Relaxed point defects in SrBaGeSi3 (Pnma)

Each is one defect in a periodic cell, named by the atoms that it adds and removes. Nearby atoms may have rearranged, and its site needn't be the most stable one. Unless it was free, the lattice is the bulk crystal's, which may come from another functional.

Sr in place of one Ge atom (Ba8Ge7Si24Sr9, charge +1, atomic moments summing to 0.3 μB), loosely relaxed in r2SCAN:
48
Lattice="8.8011 -6.6573 0 8.8011 6.6573 0 0 0 11.3749" pbc="T T T"
Si 6.943 -1.512 0.495
Si 6.96 4.842 0.479
Sr 4.635 1.634 0.894
Ge 12.809 1.64 0.954
Ba 7.504 -4.996 1.088
Ba 7.934 1.67 1.124
Si 10.653 -3.814 1.625
Si 10.761 0.446 1.625
Si 1.858 0.452 1.623
Si 10.769 2.845 1.629
Sr 4.29 -1.837 2.421
Sr 13.103 -1.526 2.422
Sr 8.746 -1.705 3.345
Sr 8.746 5.018 3.354
Si 6.103 0.436 3.873
Si 6.1 2.862 3.87
Si 6.195 -3.799 4.085
Si 15.009 0.463 4.084
Ba 2.892 1.64 4.626
Ge 8.167 1.649 4.574
Ge 8.261 -4.977 4.737
Ba 11.818 1.643 4.664
Si 2.578 -1.727 5.28
Si 11.379 -1.638 5.277
Si 6.089 1.653 5.922
Si 14.99 1.662 6.143
Ge 9.299 -1.613 6.645
Ge 9.3 4.865 6.655
Ba 14.539 -1.688 6.759
Ba 5.74 -1.649 6.771
Si 11.33 -2.847 7.315
Si 2.51 -0.505 7.309
Si 11.386 -0.457 7.356
Si 11.407 3.76 7.364
Sr 8.844 1.647 7.925
Sr 8.818 -5.004 8.08
Sr 4.361 1.65 8.704
Sr 13.302 1.656 9.043
Si 6.838 -2.728 9.829
Si 15.654 -0.605 9.811
Si 6.972 -0.322 9.785
Si 6.97 3.645 9.771
Ba 10.142 -1.732 10.318
Ba 10.148 5.017 10.311
Ge 13.645 -1.926 10.495
Ge 4.834 -1.398 10.49
Si 10.588 -5.014 10.937
Si 10.75 1.645 10.929

Sr in place of one Si atom (Ba8Ge8Si23Sr9, charge +2, atomic moments summing to 0.7 μB), loosely relaxed in r2SCAN:
48
Lattice="8.8011 -6.6573 0 8.8011 6.6573 0 0 0 11.3749" pbc="T T T"
Si 7.119 -1.602 0.36
Si 7.232 5.089 0.506
Ba 7.11 -4.839 0.928
Ge 12.559 1.751 0.959
Ge 3.664 1.327 1.067
Ba 7.331 1.691 1.056
Si 10.685 -3.712 1.545
Si 10.56 3.112 1.569
Si 10.468 0.677 1.651
Sr 1.07 -0.067 2.122
Sr 4.53 -1.766 2.264
Sr 13.127 -1.663 2.32
Sr 8.792 -1.694 3.351
Sr 8.415 4.411 3.804
Si 6.263 -3.877 4.002
Si 15.1 0.366 3.99
Si 6.058 2.655 4.027
Si 6.081 0.305 4.121
Ba 11.909 1.655 4.534
Ge 8.374 -5.039 4.568
Ge 8.161 1.419 4.725
Ba 3.069 1.808 4.714
Si 2.518 -1.527 5.099
Si 11.507 -1.597 5.278
Si 15.15 1.581 6.041
Si 6.129 1.599 6.154
Ge 9.407 -1.609 6.643
Ge 9.361 5.066 6.719
Ba 5.827 -1.707 6.769
Ba 14.57 -1.668 6.874
Si 11.464 3.823 7.113
Si 2.677 -0.425 7.196
Si 11.45 -0.377 7.318
Si 11.47 -2.781 7.36
Sr 8.959 -4.912 7.981
Sr 8.873 1.716 7.953
Sr 13.295 1.733 9.041
Sr 4.463 1.705 9.152
Si 7.142 -2.788 9.665
Si 7.048 -0.393 9.695
Si 15.963 -0.405 9.768
Si 7.073 3.864 9.832
Ba 10.314 5.031 10.051
Ba 10.256 -1.558 10.292
Ge 5.033 -1.685 10.363
Ge 13.882 -1.459 10.554
Si 10.523 -4.957 10.944
Si 10.509 1.816 10.935

Sr in place of one Si atom (Ba8Ge8Si23Sr9, charge +4), loosely relaxed in r2SCAN:
48
Lattice="8.8011 -6.6573 0 8.8011 6.6573 0 0 0 11.3749" pbc="T T T"
Si 7.263 -1.721 0.433
Si 7.242 5.072 0.431
Ge 3.761 1.646 0.967
Ge 12.549 1.628 1.006
Ba 7.031 -4.981 1.148
Ba 7.402 1.684 1.078
Si 10.568 -3.812 1.715
Si 1.755 0.484 1.711
Si 10.519 2.86 1.738
Si 10.495 0.475 1.751
Sr 13.104 -1.667 2.294
Sr 4.308 -1.649 2.271
Sr 8.698 -1.694 3.461
Sr 8.715 5.051 3.454
Si 5.971 -3.754 3.994
Si 6.143 0.451 4.021
Si 14.796 0.452 4.005
Si 6.137 2.903 4.035
Ge 8.068 -4.953 4.404
Ge 8.21 1.687 4.603
Ba 3.033 1.643 4.719
Ba 11.688 1.663 4.681
Si 11.502 -1.805 5.401
Si 2.651 -1.573 5.383
Si 14.809 1.694 6.001
Si 6.131 1.668 6.056
Ba 5.776 -1.661 6.79
Ge 9.357 -1.726 6.808
Ba 14.604 -1.639 6.801
Ge 9.358 4.98 6.77
Sr 8.712 -5.056 7.347
Si 11.422 -0.516 7.383
Si 11.441 3.811 7.386
Si 11.398 -2.955 7.528
Si 2.589 -0.43 7.527
Sr 8.883 1.657 7.968
Sr 4.844 1.665 9.026
Sr 13.294 1.68 9.092
Si 7.361 -2.946 9.706
Si 16.172 -0.372 9.707
Si 7.168 -0.551 9.753
Si 7.151 3.892 9.755
Sr 9.943 -4.951 10.196
Ge 5.201 -1.947 10.432
Ba 10.408 -1.415 10.413
Ge 13.99 -1.322 10.42
Ba 10.395 4.737 10.398
Si 10.46 1.662 11.041

Sr in place of one Si atom (Ba8Ge8Si23Sr9, charge +3, atomic moments summing to 0.3 μB), loosely relaxed in r2SCAN:
48
Lattice="8.8011 -6.6573 0 8.8011 6.6573 0 0 0 11.3749" pbc="T T T"
Si 7.213 -1.724 0.44
Si 7.218 5.064 0.438
Ge 3.836 1.578 1.016
Ge 12.557 1.633 1.022
Ba 7.413 1.677 1.086
Ba 7.053 -4.983 1.163
Si 10.633 -3.802 1.636
Si 1.813 0.461 1.663
Si 10.507 0.472 1.745
Si 10.531 2.86 1.744
Sr 4.317 -1.653 2.285
Sr 13.118 -1.682 2.292
Sr 8.72 -1.714 3.442
Sr 8.72 5.045 3.442
Si 5.992 -3.769 4.001
Si 6.152 0.443 4.031
Si 14.806 0.448 4.003
Si 6.155 2.895 4.042
Ge 8.09 -4.978 4.412
Ge 8.215 1.659 4.622
Ba 3.039 1.656 4.691
Ba 11.696 1.656 4.69
Si 11.462 -1.773 5.385
Si 2.647 -1.568 5.375
Si 14.833 1.678 6.007
Si 6.134 1.665 6.066
Ge 9.353 -1.672 6.744
Ge 9.357 4.988 6.734
Ba 5.769 -1.659 6.8
Ba 14.573 -1.644 6.805
Sr 8.721 -5.023 7.361
Si 11.424 -0.506 7.399
Si 11.432 3.822 7.389
Si 11.38 -2.921 7.523
Si 2.586 -0.423 7.518
Sr 8.879 1.653 7.975
Sr 4.827 1.664 9.042
Sr 13.298 1.681 9.103
Si 7.332 -2.934 9.712
Si 16.15 -0.376 9.712
Si 7.138 3.895 9.746
Si 7.137 -0.547 9.753
Sr 9.924 -4.956 10.238
Ge 5.165 -1.917 10.437
Ba 10.36 -1.422 10.399
Ge 13.976 -1.352 10.441
Ba 10.354 4.781 10.394
Si 10.474 1.673 11.045

Sr in place of one Si atom (Ba8Ge8Si23Sr9, charge +1, atomic moments summing to 0.3 μB), loosely relaxed in r2SCAN:
48
Lattice="8.8011 -6.6573 0 8.8011 6.6573 0 0 0 11.3749" pbc="T T T"
Si 7.11 -1.606 0.354
Si 7.203 5.089 0.491
Ba 7.154 -4.838 0.939
Ge 12.56 1.742 0.96
Ge 3.719 1.275 1.148
Ba 7.301 1.695 1.055
Si 10.728 -3.7 1.502
Si 10.457 0.679 1.645
Si 10.565 3.117 1.561
Sr 1.096 -0.037 2.083
Sr 4.521 -1.742 2.265
Sr 13.128 -1.713 2.29
Sr 8.816 -1.702 3.323
Sr 8.422 4.454 3.772
Si 6.263 -3.871 4.009
Si 15.087 0.374 3.996
Si 6.077 2.672 4.049
Si 6.11 0.318 4.123
Ba 11.901 1.653 4.525
Ge 8.369 -5.04 4.577
Ge 8.181 1.45 4.743
Ba 3.07 1.782 4.664
Si 2.532 -1.554 5.111
Si 11.51 -1.604 5.261
Si 15.142 1.585 6.051
Si 6.136 1.598 6.169
Ge 9.41 -1.625 6.628
Ge 9.366 5.042 6.715
Ba 5.819 -1.697 6.775
Ba 14.571 -1.681 6.864
Si 11.467 3.815 7.141
Si 2.674 -0.428 7.202
Si 11.476 -2.794 7.342
Si 11.448 -0.386 7.306
Sr 8.972 -4.914 8.006
Sr 8.873 1.716 7.966
Sr 13.292 1.73 9.046
Sr 4.415 1.748 9.275
Si 7.134 -2.793 9.66
Si 7.039 -0.395 9.691
Si 15.94 -0.394 9.762
Si 7.072 3.872 9.811
Ba 10.304 5.066 10.069
Ba 10.241 -1.561 10.285
Ge 5.025 -1.685 10.357
Ge 13.863 -1.48 10.513
Si 10.511 1.82 10.931
Si 10.472 -4.957 10.96

Ge in place of one Ba atom (Ba7Ge9Si24Sr8, charge -4), relaxed in r2SCAN:
48
Lattice="8.8011 -6.6573 0 8.8011 6.6573 0 0 0 11.3749" pbc="T T T"
Si 7.036 -1.668 0.389
Si 7.043 4.955 0.395
Ge 12.763 1.457 0.874
Ba 7.412 -5.006 1.052
Ge 3.877 1.612 1.102
Si 10.555 0.5 1.631
Si 10.805 2.853 1.573
Si 10.554 -3.806 1.653
Si 1.721 0.455 1.681
Sr 13.165 -1.722 2.3
Sr 4.374 -1.63 2.291
Ge 7.567 1.669 2.351
Sr 8.679 4.739 3.223
Sr 8.65 -1.45 3.275
Si 6.198 -3.792 4.048
Si 15.044 0.447 4.059
Si 6.117 0.47 4.052
Si 6.12 2.885 4.119
Ba 11.891 1.645 4.545
Ba 3.006 1.636 4.647
Ge 8.252 -4.938 4.79
Ge 8.209 1.709 4.92
Si 2.609 -1.701 5.213
Si 11.399 -1.68 5.22
Si 14.947 1.653 6.127
Si 5.99 1.647 6.274
Ge 9.325 -1.764 6.606
Ge 9.334 4.917 6.583
Ba 14.601 -1.716 6.746
Ba 5.812 -1.618 6.694
Si 11.427 -2.887 7.322
Si 2.604 -0.492 7.296
Si 11.351 -0.484 7.295
Si 11.412 3.764 7.298
Sr 8.861 -5.03 8.026
Sr 8.821 1.663 8.039
Sr 13.284 1.658 9.013
Sr 4.546 1.648 9.051
Si 6.997 -2.902 9.671
Si 7.04 -0.475 9.724
Si 15.805 -0.444 9.679
Si 7.051 3.779 9.728
Ba 10.152 -1.681 10.294
Ba 10.15 4.975 10.261
Ge 4.97 -1.665 10.371
Ge 13.778 -1.66 10.388
Si 10.628 1.633 10.929
Si 10.639 -5.017 10.972

Ge in place of one Ba atom (Ba7Ge9Si24Sr8, charge -3, atomic moments summing to 0.3 μB), loosely relaxed in r2SCAN:
48
Lattice="8.8011 -6.6573 0 8.8011 6.6573 0 0 0 11.3749" pbc="T T T"
Si 7.036 -1.676 0.394
Si 7.045 4.956 0.384
Ge 12.722 1.509 0.946
Ba 7.405 -5.012 1.063
Ge 3.884 1.617 1.069
Si 10.571 -3.807 1.64
Si 10.524 0.482 1.628
Si 10.7 2.848 1.589
Si 1.743 0.45 1.664
Sr 4.36 -1.663 2.277
Sr 13.16 -1.701 2.282
Ge 7.547 1.695 2.301
Sr 8.671 4.792 3.234
Sr 8.651 -1.487 3.281
Si 6.187 -3.8 4.049
Si 6.179 0.449 4.081
Si 15.032 0.447 4.065
Si 6.151 2.886 4.112
Ba 11.87 1.639 4.545
Ba 2.996 1.642 4.617
Ge 8.249 -4.945 4.78
Ge 8.218 1.694 4.924
Si 2.617 -1.7 5.215
Si 11.414 -1.677 5.218
Si 14.95 1.658 6.126
Si 6.021 1.647 6.238
Ge 9.342 -1.738 6.599
Ge 9.341 4.926 6.59
Ba 14.604 -1.703 6.735
Ba 5.819 -1.642 6.726
Si 11.43 -2.884 7.313
Si 2.605 -0.491 7.291
Si 11.375 -0.483 7.295
Si 11.417 3.764 7.294
Sr 8.867 -5.019 8.019
Sr 8.837 1.639 8.068
Sr 13.282 1.651 9.047
Sr 4.548 1.657 9.072
Si 7 -2.909 9.685
Si 7.033 -0.479 9.74
Si 15.815 -0.439 9.673
Si 7.046 3.788 9.715
Ba 10.154 -1.69 10.288
Ba 10.151 4.969 10.264
Ge 4.968 -1.68 10.374
Ge 13.78 -1.648 10.373
Si 10.616 1.631 10.942
Si 10.639 -5.02 10.965

Ge in place of one Sr atom (Ba8Ge9Si24Sr7, charge -2), relaxed in r2SCAN:
48
Lattice="8.8011 -6.6573 0 8.8011 6.6573 0 0 0 11.3749" pbc="T T T"
Si 6.995 -1.576 0.46
Si 7.052 4.965 0.455
Ba 7.449 -4.979 0.983
Ge 12.685 1.668 0.965
Ge 3.878 1.728 1.063
Ba 7.409 1.674 1.076
Si 10.614 0.455 1.616
Si 10.611 2.865 1.619
Si 10.598 -3.758 1.703
Si 1.812 0.507 1.685
Sr 13.167 -1.666 2.304
Sr 4.333 -1.656 2.355
Sr 8.727 5.014 3.323
Sr 8.738 -1.646 3.362
Si 6.23 -3.753 4.003
Si 6.195 0.47 4.061
Si 15.089 0.494 4.052
Si 6.196 2.873 4.055
Ba 11.907 1.674 4.602
Ge 8.336 -4.854 4.661
Ba 3.022 1.689 4.67
Ge 8.255 1.68 4.739
Si 11.492 -1.602 5.245
Si 2.574 -1.661 5.269
Si 6.176 1.655 6.131
Si 15.156 1.603 6.169
Ge 9.419 -1.622 6.632
Ge 9.281 4.929 6.657
Ba 5.869 -1.736 6.762
Ba 14.601 -1.675 6.758
Si 11.454 -2.805 7.309
Si 2.574 -0.451 7.315
Si 11.487 -0.394 7.297
Si 11.42 3.81 7.35
Ge 8.249 -5.958 7.788
Sr 8.908 1.671 7.987
Sr 13.308 1.681 9.032
Sr 4.426 1.681 9.06
Si 6.998 -0.415 9.725
Si 15.792 -0.446 9.722
Si 7.034 3.794 9.733
Si 6.874 -2.818 9.792
Ba 10.077 -1.761 10.18
Ba 10.152 5.086 10.277
Ge 13.762 -1.715 10.411
Ge 4.904 -1.458 10.493
Si 10.614 1.662 10.929
Si 10.639 -4.933 10.995

Ge in place of one Sr atom (Ba8Ge9Si24Sr7, charge -4), loosely relaxed in r2SCAN:
48
Lattice="8.8011 -6.6573 0 8.8011 6.6573 0 0 0 11.3749" pbc="T T T"
Si 7.025 -1.529 0.524
Si 7.042 4.921 0.5
Ge 12.681 1.626 0.944
Ba 7.452 -4.952 0.959
Ge 3.913 1.648 1.107
Ba 7.454 1.684 1.11
Si 10.592 0.45 1.599
Si 10.618 2.869 1.572
Si 10.636 -3.79 1.696
Si 1.812 0.462 1.694
Sr 13.188 -1.677 2.339
Sr 4.386 -1.674 2.353
Sr 8.731 5.041 3.338
Sr 8.727 -1.668 3.352
Si 15.057 0.465 3.928
Si 6.267 -3.781 3.962
Si 6.181 0.476 4.1
Si 6.219 2.875 4.088
Ba 11.852 1.641 4.556
Ba 2.978 1.667 4.715
Ge 8.269 1.647 4.765
Ge 8.224 -4.995 4.999
Si 2.705 -1.73 5.219
Si 11.493 -1.667 5.237
Si 14.707 1.665 6.06
Si 6.201 1.691 6.174
Ge 9.422 -1.993 6.641
Ge 9.428 4.973 6.608
Ba 5.857 -1.72 6.74
Ba 14.685 -1.551 6.734
Si 11.61 -2.814 7.344
Si 2.686 -0.536 7.29
Si 11.379 -0.427 7.261
Si 11.475 3.713 7.278
Ge 7.678 -4.829 7.75
Sr 8.905 1.646 8.021
Sr 13.326 1.687 8.95
Sr 4.516 1.672 9.073
Si 7.022 -0.489 9.716
Si 7.028 3.863 9.712
Si 7.002 -2.92 9.796
Si 15.812 -0.367 9.804
Ba 10.109 -1.775 10.199
Ba 10.126 5.099 10.186
Ge 4.97 -1.644 10.473
Ge 13.777 -1.626 10.473
Si 10.62 1.646 10.889
Si 10.698 -4.985 11.004

Ge in place of one Sr atom (Ba8Ge9Si24Sr7, charge -3, atomic moments summing to 0.4 μB), loosely relaxed in r2SCAN:
48
Lattice="8.8011 -6.6573 0 8.8011 6.6573 0 0 0 11.3749" pbc="T T T"
Si 7.035 -1.605 0.461
Si 7.032 4.921 0.508
Ge 12.679 1.624 0.943
Ba 7.459 -4.978 0.986
Ge 3.905 1.646 1.1
Ba 7.453 1.655 1.09
Si 10.596 0.443 1.604
Si 10.618 2.86 1.583
Si 10.632 -3.797 1.701
Si 1.809 0.457 1.695
Sr 4.366 -1.674 2.335
Sr 13.17 -1.687 2.335
Sr 8.743 5.012 3.349
Sr 8.746 -1.668 3.359
Si 6.25 -3.752 3.96
Si 15.069 0.489 3.997
Si 6.194 0.488 4.079
Si 6.219 2.886 4.079
Ba 11.851 1.651 4.563
Ba 2.993 1.661 4.711
Ge 8.275 1.669 4.752
Ge 8.24 -4.902 4.935
Si 2.681 -1.716 5.232
Si 11.494 -1.666 5.242
Si 14.761 1.696 6.075
Si 6.208 1.682 6.158
Ge 9.409 4.974 6.633
Ge 9.424 -1.939 6.653
Ba 5.832 -1.697 6.73
Ba 14.664 -1.577 6.761
Si 11.592 -2.82 7.341
Si 2.67 -0.526 7.304
Si 11.397 -0.426 7.268
Si 11.466 3.724 7.29
Ge 7.778 -4.941 7.773
Sr 8.914 1.65 8.009
Sr 13.299 1.675 8.972
Sr 4.496 1.669 9.072
Si 7.027 -0.491 9.69
Si 7.025 3.861 9.733
Si 6.977 -2.913 9.752
Si 15.818 -0.369 9.808
Ba 10.131 -1.773 10.198
Ba 10.125 5.092 10.197
Ge 4.956 -1.624 10.443
Ge 13.773 -1.615 10.468
Si 10.612 1.643 10.899
Si 10.68 -4.987 11.005

Si in place of one Ba atom (Ba7Ge8Si25Sr8, charge -2), relaxed in r2SCAN:
48
Lattice="8.8011 -6.6573 0 8.8011 6.6573 0 0 0 11.3749" pbc="T T T"
Si 7.078 -1.654 0.396
Si 7.067 4.971 0.392
Ge 12.702 1.645 0.988
Ba 7.379 -5.003 1.074
Ge 3.829 1.632 1.153
Si 10.603 0.454 1.62
Si 10.599 2.833 1.621
Si 10.531 -3.793 1.679
Si 1.718 0.444 1.689
Si 6.204 1.688 2.029
Sr 13.193 -1.716 2.286
Sr 4.4 -1.64 2.281
Sr 8.687 -1.529 3.294
Sr 8.684 4.853 3.287
Si 6.204 -3.801 4.079
Si 6.178 0.402 4.107
Si 15.011 0.452 4.064
Si 6.154 2.939 4.128
Ba 11.863 1.651 4.535
Ba 2.99 1.65 4.642
Ge 8.259 -4.993 4.759
Ge 8.175 1.685 4.784
Si 2.643 -1.685 5.235
Si 11.434 -1.66 5.233
Si 14.972 1.641 6.132
Si 6.072 1.663 6.211
Ge 9.358 -1.68 6.618
Ge 9.36 4.95 6.61
Ba 5.812 -1.649 6.728
Ba 14.607 -1.699 6.756
Si 11.427 -2.859 7.316
Si 2.612 -0.491 7.317
Si 11.408 -0.456 7.301
Si 11.428 3.764 7.3
Sr 8.883 -5.015 7.999
Sr 8.838 1.648 8.025
Sr 4.583 1.661 9.106
Sr 13.3 1.658 9.078
Si 7.048 -2.898 9.691
Si 7.062 -0.467 9.745
Si 15.855 -0.436 9.687
Si 7.072 3.797 9.735
Ba 10.17 -1.659 10.284
Ba 10.186 4.938 10.289
Ge 5.005 -1.698 10.385
Ge 13.806 -1.632 10.376
Si 10.703 -5.01 10.991
Si 10.618 1.645 10.955

Si in place of one Ba atom (Ba7Ge8Si25Sr8, charge -4), relaxed in r2SCAN:
48
Lattice="8.8011 -6.6573 0 8.8011 6.6573 0 0 0 11.3749" pbc="T T T"
Si 7.023 -1.662 0.39
Si 7.024 4.974 0.393
Ge 12.752 1.529 0.891
Ba 7.401 -4.995 1.053
Ge 3.864 1.612 1.113
Si 10.58 0.493 1.628
Si 10.741 2.848 1.589
Si 10.542 -3.801 1.657
Si 1.701 0.46 1.681
Sr 13.148 -1.708 2.297
Sr 4.345 -1.637 2.285
Si 7.515 1.683 2.494
Sr 8.651 4.739 3.228
Sr 8.632 -1.419 3.271
Si 6.087 0.481 4.038
Si 6.188 -3.786 4.054
Si 15.021 0.453 4.061
Si 6.1 2.89 4.106
Ba 11.877 1.654 4.554
Ba 2.985 1.643 4.652
Ge 8.237 -4.946 4.788
Ge 8.198 1.717 4.93
Si 2.593 -1.695 5.217
Si 11.387 -1.668 5.218
Si 14.934 1.658 6.129
Si 5.967 1.65 6.286
Ge 9.311 -1.753 6.597
Ge 9.318 4.927 6.589
Ba 14.588 -1.717 6.74
Ba 5.799 -1.607 6.693
Si 11.411 -2.878 7.318
Si 2.594 -0.486 7.3
Si 11.336 -0.475 7.296
Si 11.394 3.771 7.301
Sr 8.856 -5.022 8.026
Sr 8.794 1.671 8.036
Sr 13.267 1.666 9.019
Sr 4.534 1.654 9.05
Si 6.986 -2.897 9.673
Si 7.029 -0.468 9.727
Si 15.794 -0.433 9.678
Si 7.031 3.791 9.733
Ba 10.135 -1.678 10.29
Ba 10.137 4.979 10.268
Ge 4.959 -1.659 10.368
Ge 13.76 -1.642 10.381
Si 10.618 1.642 10.935
Si 10.627 -5.01 10.974

Si in place of one Ba atom (Ba7Ge8Si25Sr8, charge -3, atomic moments summing to 0.3 μB), loosely relaxed in r2SCAN:
48
Lattice="8.8011 -6.6573 0 8.8011 6.6573 0 0 0 11.3749" pbc="T T T"
Si 7.025 -1.669 0.394
Si 7.028 4.969 0.382
Ge 12.718 1.557 0.942
Ba 7.39 -5.002 1.064
Ge 3.868 1.623 1.082
Si 10.552 -3.8 1.644
Si 10.55 0.484 1.628
Si 10.671 2.846 1.599
Si 1.722 0.457 1.666
Sr 4.339 -1.66 2.273
Sr 13.144 -1.689 2.28
Si 7.476 1.706 2.453
Sr 8.646 4.785 3.23
Sr 8.633 -1.456 3.275
Si 6.178 -3.791 4.055
Si 6.155 0.455 4.08
Si 15.017 0.455 4.066
Si 6.13 2.894 4.112
Ba 11.864 1.65 4.548
Ba 2.963 1.65 4.624
Ge 8.236 -4.944 4.78
Ge 8.203 1.687 4.929
Si 2.602 -1.696 5.217
Si 11.398 -1.666 5.218
Si 14.939 1.665 6.128
Si 5.986 1.658 6.252
Ge 9.322 -1.731 6.593
Ge 9.321 4.93 6.587
Ba 14.586 -1.697 6.733
Ba 5.806 -1.628 6.725
Si 11.412 -2.875 7.312
Si 2.586 -0.486 7.293
Si 11.353 -0.474 7.296
Si 11.398 3.769 7.295
Sr 8.857 -5.01 8.02
Sr 8.815 1.647 8.067
Sr 13.267 1.66 9.047
Sr 4.532 1.664 9.074
Si 6.988 -2.9 9.685
Si 7.026 -0.47 9.742
Si 15.805 -0.432 9.672
Si 7.029 3.796 9.716
Ba 10.14 -1.681 10.288
Ba 10.137 4.971 10.27
Ge 4.958 -1.669 10.372
Ge 13.765 -1.636 10.368
Si 10.606 1.641 10.947
Si 10.628 -5.013 10.969

Si in place of one Sr atom (Ba8Ge8Si25Sr7, charge +2), loosely relaxed in r2SCAN:
48
Lattice="8.8011 -6.6573 0 8.8011 6.6573 0 0 0 11.3749" pbc="T T T"
Si 7.144 -1.782 0.235
Si 6.957 4.969 0.416
Ba 7.431 -5.052 0.988
Ge 12.688 1.596 1.049
Ge 3.852 1.449 1.061
Ba 7.453 1.665 1.063
Si 10.642 -3.904 1.71
Si 1.736 0.343 1.678
Si 10.597 0.439 1.683
Si 10.618 2.841 1.662
Sr 13.127 -1.75 2.315
Sr 4.354 -1.747 2.25
Sr 8.716 -1.674 3.195
Sr 8.751 4.921 3.39
Si 6.2 0.473 4.012
Si 6.221 2.854 4.029
Si 6.314 -3.711 4.135
Si 15.269 0.561 4.325
Ge 8.518 -4.8 4.508
Ba 3.068 1.503 4.621
Ba 11.849 1.6 4.627
Ge 8.269 1.616 4.777
Si 2.615 -1.785 5.252
Si 11.282 -1.839 5.278
Si 6.153 1.683 6.095
Si 6.521 -4.703 6.316
Ge 9.176 -1.181 6.369
Ge 9.349 4.85 6.649
Ba 5.579 -1.487 6.712
Ba 14.698 -1.665 6.813
Si 10.878 -3.035 7.289
Si 2.526 -0.543 7.302
Si 11.452 3.697 7.323
Si 8.421 -3.452 7.367
Si 11.298 -0.677 7.446
Sr 8.884 1.731 8.047
Sr 4.366 1.645 9.089
Sr 13.27 1.601 9.092
Si 7.131 -2.941 9.488
Si 7.065 -0.483 9.655
Si 15.752 -0.499 9.72
Si 6.974 3.744 9.75
Ge 5.027 -1.777 10.2
Ba 10.105 5.031 10.208
Ba 10.262 -1.758 10.419
Ge 13.698 -1.752 10.395
Si 10.57 -5.072 11.014
Si 10.636 1.624 10.992

Si in place of one Sr atom (Ba8Ge8Si25Sr7, charge +1, atomic moments summing to 0.4 μB), loosely relaxed in r2SCAN:
48
Lattice="8.8011 -6.6573 0 8.8011 6.6573 0 0 0 11.3749" pbc="T T T"
Si 7.133 -1.778 0.255
Si 6.958 4.948 0.427
Ba 7.431 -5.051 1.001
Ge 12.691 1.596 1.04
Ge 3.852 1.458 1.055
Ba 7.454 1.649 1.07
Si 10.639 -3.905 1.709
Si 1.741 0.344 1.682
Si 10.598 0.437 1.669
Si 10.623 2.842 1.653
Sr 4.367 -1.748 2.257
Sr 13.119 -1.747 2.33
Sr 8.711 -1.676 3.217
Sr 8.749 4.918 3.401
Si 6.202 0.486 4.006
Si 6.198 2.878 4.014
Si 6.296 -3.741 4.126
Si 15.264 0.523 4.325
Ge 8.5 -4.821 4.523
Ba 3.066 1.527 4.634
Ba 11.859 1.594 4.621
Ge 8.257 1.658 4.738
Si 2.632 -1.785 5.25
Si 11.269 -1.815 5.289
Si 6.166 1.691 6.081
Si 6.539 -4.715 6.312
Ge 9.14 -1.151 6.371
Ge 9.362 4.874 6.65
Ba 5.639 -1.522 6.71
Ba 14.649 -1.679 6.824
Si 10.908 -3.059 7.306
Si 2.558 -0.548 7.301
Si 11.459 3.695 7.315
Si 8.41 -3.437 7.399
Si 11.31 -0.668 7.414
Sr 8.885 1.712 8.021
Sr 4.36 1.648 9.069
Sr 13.277 1.602 9.074
Si 7.135 -2.917 9.504
Si 7.052 -0.464 9.67
Si 15.734 -0.502 9.74
Si 6.981 3.74 9.75
Ge 5.021 -1.764 10.207
Ba 10.101 5.032 10.199
Ba 10.248 -1.768 10.389
Ge 13.698 -1.775 10.415
Si 10.574 -5.076 11.012
Si 10.644 1.627 10.98
